Relaxed surfaces of PdSiLi2 (P63/mmc)

Miller indices refer to the conventional cell with roughly a = 4.2 Å, c = 7.5 Å. A slab's termination, or an adsorbate's site, needn't be the most stable one. Unless it was free, the lattice is the bulk crystal's, which may come from another functional.

A (0001) slab (8 Li, 4 Pd and 4 Si atoms), relaxed in r2SCAN:
16
Lattice="4.0996 0 0 -2.0498 3.5503 0 0 0 29.9811" pbc="T T F"
Li 0 2.367 7.347
Si 2.05 1.183 8.618
Pd 0 0 8.78
Li 0 2.367 10.13
Li 2.05 1.183 11.372
Pd 0 0 12.68
Si 0 2.367 12.865
Li 2.05 1.183 14.2
Li 0 2.367 15.781
Si 2.05 1.183 17.116
Pd 0 0 17.301
Li 0 2.367 18.609
Li 2.05 1.183 19.851
Pd 0 0 21.201
Si 0 2.367 21.363
Li 2.05 1.183 22.635
